Relaxed crystal structures

RbP4N7 (Pnma), relaxed in r2SCAN:
{"group": "Pnma", "cell": {"a": 9.914, "b": 12.34, "c": 4.695}, "sites": [["Rb", "4c", 0.1478, 0.25, 0.2273], ["P", "8d", 0.0885, 0.6301, 0.2143], ["P", "8d", 0.1568, 0.4999, 0.7217], ["N", "4c", 0.3715, 0.25, 0.7968], ["N", "8d", 0.0601, 0.1004, 0.6801], ["N", "8d", 0.1137, 0.6059, 0.8842], ["N", "8d", 0.2004, 0.5439, 0.3863]]}

Na2ZnP2O7 (P42/mnm), relaxed in r2SCAN:
{"group": "P4_2/mnm", "cell": {"a": 7.716, "c": 10.244}, "sites": [["Na", "4f", 0.3557, 0.3557, 0], ["Na", "4g", 0.1934, 0.8066, 0], ["Zn", "4d", 0, 0.5, 0.25], ["P", "8j", 0.1388, 0.1388, 0.2096], ["O", "4e", 0, 0, 0.1525], ["O", "8j", 0.1368, 0.1368, 0.3561], ["O", "16k", 0.0809, 0.308, 0.1453]]}

Ag2ZnP2O7 (P42/mnm), relaxed in r2SCAN:
{"group": "P4_2/mnm", "cell": {"a": 7.775, "c": 10.393}, "sites": [["Ag", "4f", 0.3625, 0.3625, 0], ["Ag", "4g", 0.2, 0.8, 0], ["Zn", "4d", 0, 0.5, 0.25], ["P", "8j", 0.138, 0.138, 0.2087], ["O", "4e", 0, 0, 0.1536], ["O", "8j", 0.1347, 0.1347, 0.3537], ["O", "16k", 0.0803, 0.3073, 0.1476]]}

In2PO2N (Cmc21), relaxed in r2SCAN:
{"group": "Cmc2_1", "cell": {"a": 15.493, "b": 5.406, "c": 4.798}, "sites": [["In", "8b", 0.1519, 0.276, 0.98], ["P", "4a", 0, 0.1614, 0.4974], ["N", "4a", 0, 0.1071, 0.8361], ["O", "8b", 0.082, 0.3096, 0.4257]]}

InSiP2N5 (P212121), relaxed in r2SCAN:
{"group": "P2_12_12_1", "cell": {"a": 7.607, "b": 11.568, "c": 4.803}, "sites": [["In", "4a", 0.9823, 0.3238, 0.5045], ["Si", "4a", 0.3038, 0.4124, 0.0262], ["P", "4a", 0.965, 0.5409, -0.0051], ["P", "4a", 0.6819, 0.3484, 0.0108], ["N", "4a", 0.1633, 0.513, 0.856], ["N", "4a", 0.5034, 0.4079, 0.8238], ["N", "4a", 0.2226, 0.28, 0.0802], ["N", "4a", 0.6032, 0.3502, 0.3219], ["N", "4a", 0.8449, 0.4318, 0.9704]]}

AlPS (Pnma), relaxed in BEEF-vdW:
{"group": "Pnma", "cell": {"a": 10.676, "b": 3.499, "c": 15.048}, "sites": [["Al", "4c", 0.6658, 0.25, 0.241], ["Al", "4c", 0.8763, 0.75, 0.3482], ["P", "4c", 0.5998, 0.25, 0.392], ["P", "4c", 0.7113, 0.75, 0.4501], ["S", "4c", 0.7963, 0.75, 0.2047], ["S", "4c", 0.0124, 0.25, 0.3684]]}

Rb3SnP3S8 (Cmcm), relaxed in r2SCAN:
{"group": "Cmcm", "cell": {"a": 7.021, "b": 17.221, "c": 14.423}, "sites": [["Rb", "4c", 0, 0.095, 0.25], ["Rb", "8f", 0, 0.3624, 0.5429], ["Sn", "4c", 0, 0.3883, 0.25], ["P", "4c", 0, 0.8244, 0.25], ["P", "8f", 0, 0.1011, 0.6144], ["S", "8f", 0, 0.1742, 0.5075], ["S", "8g", 0.2388, 0.7592, 0.25], ["S", "16h", 0.2411, 0.0365, 0.6214]]}

B4P4N4Se3 (Cm), relaxed in r2SCAN:
{"group": "Cm", "cell": {"a": 8.657, "b": 10.007, "c": 15.463, "beta": 96.41}, "sites": [["B", "2a", -0.0002, 0, -0.0024], ["B", "2a", 0.5, 0, 0], ["B", "4b", -0.0001, 0.25, -0.0012], ["B", "4b", 0.2499, 0.125, -0.0014], ["B", "4b", 0.25, 0.3748, -0.0012], ["N", "2a", 0.1664, 0, -0.0026], ["N", "2a", 0.6669, 0, -0.0002], ["N", "4b", 0.1666, 0.25, -0.0014], ["N", "4b", 0.4169, 0.125, 0], ["N", "4b", 0.4164, 0.375, -0.0022], ["P", "2a", 0.0232, 0, 0.4436], ["Se", "2a", 0.1869, 0, 0.3393], ["Se", "4b", 0.8696, 0.1725, 0.396], ["P", "2a", 0.0143, 0, 0.2197], ["P", "4b", 0.808, 0.1117, 0.2562], ["P", "2a", 0.4813, 0, 0.5556], ["Se", "2a", 0.3178, 0, 0.66], ["Se", "4b", 0.635, 0.1725, 0.6032], ["P", "2a", 0.4903, 0, 0.7795], ["P", "4b", 0.6967, 0.1118, 0.7429]]}

B3P4N3Se2 (P3), relaxed in r2SCAN:
{"group": "P3", "cell": {"a": 7.498, "c": 17.732}, "sites": [["B", "3d", 0.1111, 0.2222, -0.0005], ["B", "3d", 0.4444, 0.2222, 0], ["B", "3d", 0.111, 0.5555, -0.0009], ["N", "3d", 0.8889, 0.7778, -0.0003], ["N", "3d", 0.5555, 0.7778, -0.001], ["N", "3d", 0.8888, 0.4444, -0.0002], ["P", "1b", "1/3", "2/3", 0.3838], ["Se", "3d", 0.3834, 0.9536, 0.3236], ["P", "3d", 0.3668, 0.8531, 0.2034], ["P", "1c", "2/3", "1/3", 0.6132], ["Se", "3d", 0.4824, 0.0299, 0.6737], ["P", "3d", 0.5463, 0.136, 0.7941], ["P", "3d", 0.1703, 0.167, 0.4973], ["P", "1a", 0, 0, 0.5982]]}

B4P4N4Se3 (P3), relaxed in r2SCAN:
{"group": "P3", "cell": {"a": 8.657, "c": 18.902}, "sites": [["B", "3d", 0.1667, 0, -0.0006], ["B", "3d", 0.6667, 0, -0.0007], ["B", "3d", 0.1665, 0.4999, -0.0013], ["B", "3d", 0.4999, 0.1665, 0], ["N", "3d", 0.8333, 0, -0.0006], ["N", "3d", 0.3333, 0, -0.0006], ["N", "3d", 0.8333, 0.5, 0], ["N", "3d", 0.5, 0.8333, -0.0014], ["P", "1b", "1/3", "2/3", 0.3594], ["Se", "3d", 0.425, 0.9279, 0.3028], ["P", "3d", 0.393, 0.8363, 0.19], ["P", "1a", 0, 0, 0.6125], ["Se", "3d", 0.1958, 0.2525, 0.5554], ["P", "3d", 0.1273, 0.1638, 0.4424], ["P", "1c", "2/3", "1/3", 0.6387], ["Se", "3d", 0.4771, 0.0783, 0.6958], ["P", "3d", 0.5439, 0.1676, 0.8087]]}

B4P4N4Se3 (C2/m), relaxed in r2SCAN:
{"group": "C2/m", "cell": {"a": 8.659, "b": 10.005, "c": 29.476, "beta": 92.78}, "sites": [["B", "4i", 0.9264, 0, 0.0583], ["B", "4i", 0.4264, 0, 0.0586], ["B", "8j", 0.9265, 0.25, 0.0585], ["B", "8j", 0.1765, 0.125, 0.0586], ["B", "8j", 0.1766, 0.3749, 0.0584], ["N", "4i", 0.0932, 0, 0.0587], ["N", "4i", 0.5932, 0, 0.0586], ["N", "8j", 0.0932, 0.25, 0.0586], ["N", "8j", 0.3432, 0.125, 0.0587], ["N", "8j", 0.3432, 0.375, 0.0582], ["P", "4i", 0.7275, 0, 0.2895], ["Se", "4i", 0.9073, 0, 0.2362], ["Se", "8j", 0.581, 0.1724, 0.2636], ["P", "4i", 0.7533, 0, 0.1728], ["P", "8j", 0.5412, 0.1118, 0.1905], ["P", "4i", 0.1593, 0, 0.3521], ["Se", "4i", 0.0092, 0, 0.4127], ["Se", "8j", 0.3162, 0.1728, 0.3714], ["P", "4i", 0.1929, 0, 0.4694], ["P", "8j", 0.3921, 0.1119, 0.4424]]}
